Relaxed structures from a DFT study of Cl2 adsorbed on amorphous Si3N4 with 4.3 NH2 and 4.3 NH per nm²

They can include metastable forms and reference structures, such as a clean host or a free molecule. Learned potentials proposed many of the starting structures, and made any amorphous part.

A slab (Cl2H28N46Si31), relaxed in r2SCAN+rVV10 with the first 39 atoms held:
107
Lattice="10.7284 0 0 0.5929 10.8538 0 0 0 26" pbc="T T F"
H 2.188 4.547 5
H 5.754 2.33 5.18
H 10.494 4.261 5.169
H 3.997 7.335 5.398
H 6.981 8.052 5.417
H 3.483 2.948 5.589
H 6.258 10.457 5.727
H 5.228 4.859 5.786
Si 1.007 4.577 5.898
H 1.956 8.568 6.009
H 10.335 1.802 6.179
N 3.734 6.919 6.282
Si 5.192 1.868 6.478
N 3.711 2.662 6.536
N 8.811 6.255 6.483
H 2.967 10.382 6.474
N 5.474 0.144 6.553
H 8.732 0.884 6.606
H 11.187 8.916 6.608
N 0.959 6.191 6.706
Si 7.428 7.49 6.714
N 8.138 0.096 6.828
Si 4.791 5.75 6.882
Si 2.231 7.385 6.867
N 10.335 8.554 7.019
N 1.193 3.546 7.276
Si 10.277 6.88 7.401
N 3.258 10.443 7.433
Si 10.619 2.415 7.501
N 6.178 6.616 7.522
Si 6.697 0.455 7.707
N 6.376 2.136 7.84
Si 2.889 3.427 7.774
Si 9.291 9.658 7.783
Si 8.696 4.95 7.914
N 7.897 8.588 7.904
N 9.094 3.269 7.985
N 3.942 4.813 8.137
N 2.371 7.853 8.543
Si 2.263 0.793 8.616
N 0.543 1.144 8.566
Si 3.488 9.261 8.632
Si 7.492 3.031 8.841
N 9.803 5.962 8.789
N 7.276 4.744 8.893
N 3.083 2.26 8.992
N 4.98 8.626 9.002
Si 6.638 8.918 9.043
Si 6.427 6.206 9.221
N 7.104 10.532 9.34
N 9.647 10.531 9.309
Si 3.933 5.095 9.821
N 3.424 10.559 9.809
Si 10.526 0.268 9.898
Si 1.964 7.08 10.102
N 7.032 7.596 10.11
N 5.011 6.287 10.245
N 2.304 5.348 10.275
N 7.779 2.463 10.462
Si 10.017 5.757 10.454
Si 8.426 10.339 10.505
Si 3.672 2.444 10.608
N 4.651 3.79 10.593
Si 4.705 7.945 10.625
N 0.966 9.679 10.606
N 10.511 4.114 10.829
N 0.385 7.046 10.775
N 3.031 7.998 11.14
N 4.739 1.261 11.232
N 10.481 1.36 11.272
Si 9.405 2.76 11.288
Si 1.448 4.224 11.294
N 8.97 8.865 11.35
Si 4.373 10.704 11.268
Si 10.638 8.58 11.424
H 5.043 4.046 11.495
N 8.715 6.029 11.523
Si 6.443 1.771 11.555
N 2.228 2.706 11.554
Si 7.916 7.526 11.565
N 5.249 9.278 11.598
Si 2.143 9.372 11.842
N 7.38 0.383 11.888
Si 1.27 1.412 12.222
H 8.573 5.325 12.242
N 2.931 10.846 12.314
H 5.786 9.114 12.446
H 7.886 10.689 12.732
N 6.181 2.794 12.888
N 8.978 3.215 12.9
N 1.474 4.971 12.934
N 0.858 8.821 12.875
H 1.099 5.916 12.965
N 7.083 7.731 13.054
H 6.736 3.589 13.156
H 8.355 2.582 13.39
H 5.285 2.799 13.352
H 6.487 6.99 13.419
H 9.813 3.305 13.47
H 1.036 4.387 13.643
H 0.956 8.2 13.664
N 0.814 1.938 13.81
Cl 3.389 5.182 13.772
H 7.664 8.067 13.811
H 0.084 1.378 14.235
H 1.602 1.948 14.45
Cl 5.414 5.411 14.766

A slab (Cl2H28N46Si31), relaxed in r2SCAN+rVV10 with the first 39 atoms held:
107
Lattice="10.7284 0 0 0.5929 10.8538 0 0 0 26" pbc="T T F"
H 2.188 4.547 5
H 5.754 2.33 5.18
H 10.494 4.261 5.169
H 3.997 7.335 5.398
H 6.981 8.052 5.417
H 3.483 2.948 5.589
H 6.258 10.457 5.727
H 5.228 4.859 5.786
Si 1.007 4.577 5.898
H 1.956 8.568 6.009
H 10.335 1.802 6.179
N 3.734 6.919 6.282
Si 5.192 1.868 6.478
N 3.711 2.662 6.536
N 8.811 6.255 6.483
H 2.967 10.382 6.474
N 5.474 0.144 6.553
H 8.732 0.884 6.606
H 11.187 8.916 6.608
N 0.959 6.191 6.706
Si 7.428 7.49 6.714
N 8.138 0.096 6.828
Si 4.791 5.75 6.882
Si 2.231 7.385 6.867
N 10.335 8.554 7.019
N 1.193 3.546 7.276
Si 10.277 6.88 7.401
N 3.258 10.443 7.433
Si 10.619 2.415 7.501
N 6.178 6.616 7.522
Si 6.697 0.455 7.707
N 6.376 2.136 7.84
Si 2.889 3.427 7.774
Si 9.291 9.658 7.783
Si 8.696 4.95 7.914
N 7.897 8.588 7.904
N 9.094 3.269 7.985
N 3.942 4.813 8.137
N 2.371 7.853 8.543
Si 2.258 0.791 8.622
N 0.537 1.139 8.565
Si 3.49 9.258 8.627
Si 7.495 3.031 8.845
N 9.796 5.968 8.785
N 7.275 4.745 8.889
N 3.082 2.252 8.99
N 4.981 8.626 8.998
Si 6.638 8.92 9.04
Si 6.423 6.2 9.218
N 7.103 10.533 9.346
N 9.646 10.519 9.315
Si 3.932 5.079 9.826
N 3.407 10.544 9.822
Si 10.51 0.295 9.904
Si 1.99 7.035 10.084
N 7.01 7.6 10.122
N 5.009 6.278 10.243
N 2.304 5.324 10.262
Si 10.031 5.723 10.438
N 7.787 2.474 10.464
Si 8.419 10.326 10.513
Si 3.66 2.445 10.616
N 4.654 3.779 10.591
Si 4.729 7.939 10.62
N 0.946 9.7 10.634
N 0.404 7.026 10.737
N 10.527 4.106 10.806
N 3.035 7.984 11.124
N 4.742 1.264 11.232
N 10.476 1.366 11.282
Si 9.428 2.782 11.29
Si 10.632 8.537 11.326
N 8.982 8.838 11.326
Si 4.38 10.711 11.278
Si 1.46 4.251 11.393
Si 6.454 1.763 11.549
H 5.098 3.989 11.484
N 8.725 6.016 11.504
N 2.232 2.697 11.567
Si 7.925 7.507 11.558
N 5.228 9.272 11.613
Si 2.189 9.38 11.77
N 7.319 0.328 11.885
H 8.584 5.32 12.23
Si 1.263 1.426 12.257
N 2.921 10.835 12.326
H 5.845 9.156 12.409
H 7.636 0.069 12.811
N 6.208 2.876 12.821
N 9.03 3.219 12.919
N 0.899 8.666 12.854
N 1.523 4.956 12.965
H 0.918 5.746 13.136
N 7.11 7.697 13.058
H 7.005 3.378 13.189
H 9.868 3.561 13.38
H 1.106 7.869 13.445
H 8.696 2.454 13.507
H 5.535 2.633 13.533
H 6.568 6.941 13.451
H 1.415 4.279 13.711
N 0.852 1.946 13.841
H 7.624 8.175 13.787
Cl 10.561 9.931 14.014
H 10.762 1.532 14.274
H 1.624 1.857 14.492
Cl 8.598 0.577 15.187

A slab (Cl2H28N46Si31), relaxed in r2SCAN+rVV10 with the first 39 atoms held:
107
Lattice="10.7284 0 0 0.5929 10.8538 0 0 0 26" pbc="T T F"
H 2.188 4.547 5
H 5.754 2.33 5.18
H 10.494 4.261 5.169
H 3.997 7.335 5.398
H 6.981 8.052 5.417
H 3.483 2.948 5.589
H 6.258 10.457 5.727
H 5.228 4.859 5.786
Si 1.007 4.577 5.898
H 1.956 8.568 6.009
H 10.335 1.802 6.179
N 3.734 6.919 6.282
Si 5.192 1.868 6.478
N 3.711 2.662 6.536
N 8.811 6.255 6.483
H 2.967 10.382 6.474
N 5.474 0.144 6.553
H 8.732 0.884 6.606
H 11.187 8.916 6.608
N 0.959 6.191 6.706
Si 7.428 7.49 6.714
N 8.138 0.096 6.828
Si 4.791 5.75 6.882
Si 2.231 7.385 6.867
N 10.335 8.554 7.019
N 1.193 3.546 7.276
Si 10.277 6.88 7.401
N 3.258 10.443 7.433
Si 10.619 2.415 7.501
N 6.178 6.616 7.522
Si 6.697 0.455 7.707
N 6.376 2.136 7.84
Si 2.889 3.427 7.774
Si 9.291 9.658 7.783
Si 8.696 4.95 7.914
N 7.897 8.588 7.904
N 9.094 3.269 7.985
N 3.942 4.813 8.137
N 2.371 7.853 8.543
Si 2.264 0.794 8.616
N 0.541 1.135 8.56
Si 3.486 9.26 8.632
Si 7.496 3.031 8.837
N 9.795 5.969 8.78
N 7.275 4.743 8.89
N 3.073 2.264 9.003
N 4.982 8.629 8.999
Si 6.64 8.922 9.041
Si 6.427 6.204 9.217
N 7.105 10.535 9.346
N 9.646 10.518 9.312
Si 3.927 5.089 9.826
N 3.428 10.562 9.812
Si 10.527 0.255 9.889
Si 1.97 7.062 10.103
N 7.023 7.599 10.112
N 5.015 6.279 10.244
N 2.304 5.335 10.29
Si 10.025 5.751 10.435
N 7.793 2.47 10.457
Si 8.428 10.329 10.514
Si 3.663 2.446 10.623
N 4.639 3.789 10.606
Si 4.721 7.941 10.618
N 0.971 9.674 10.609
N 10.514 4.116 10.783
N 11.111 7.044 10.753
N 3.046 7.986 11.136
N 4.744 1.269 11.249
N 10.488 1.359 11.259
Si 9.434 2.776 11.265
Si 4.385 10.704 11.266
Si 1.426 4.243 11.367
Si 10.643 8.568 11.424
N 8.972 8.856 11.356
Si 6.465 1.766 11.549
H 5.115 3.998 11.481
N 8.716 6.022 11.501
N 2.22 2.699 11.587
Si 7.922 7.519 11.559
N 5.253 9.277 11.598
Si 2.15 9.346 11.838
N 7.377 0.37 11.888
Si 1.274 1.371 12.187
H 8.54 5.315 12.205
N 2.935 10.826 12.32
H 5.793 9.127 12.444
N 6.227 2.892 12.821
H 8.048 10.776 12.793
N 9.083 3.237 12.902
N 0.877 8.782 12.859
N 1.295 4.823 13.008
H 0.907 5.758 13.086
N 7.09 7.673 13.059
H 7.052 3.353 13.186
H 9.828 3.81 13.288
H 8.876 2.483 13.549
H 5.571 2.634 13.543
H 2.168 4.808 13.522
H 6.604 6.879 13.45
H 0.935 8.194 13.674
H 7.593 8.173 13.784
N 0.845 1.656 13.896
H 0.639 2.621 14.139
H 1.562 1.297 14.517
Cl 9.826 0.521 14.576
Cl 8.62 10.243 15.179
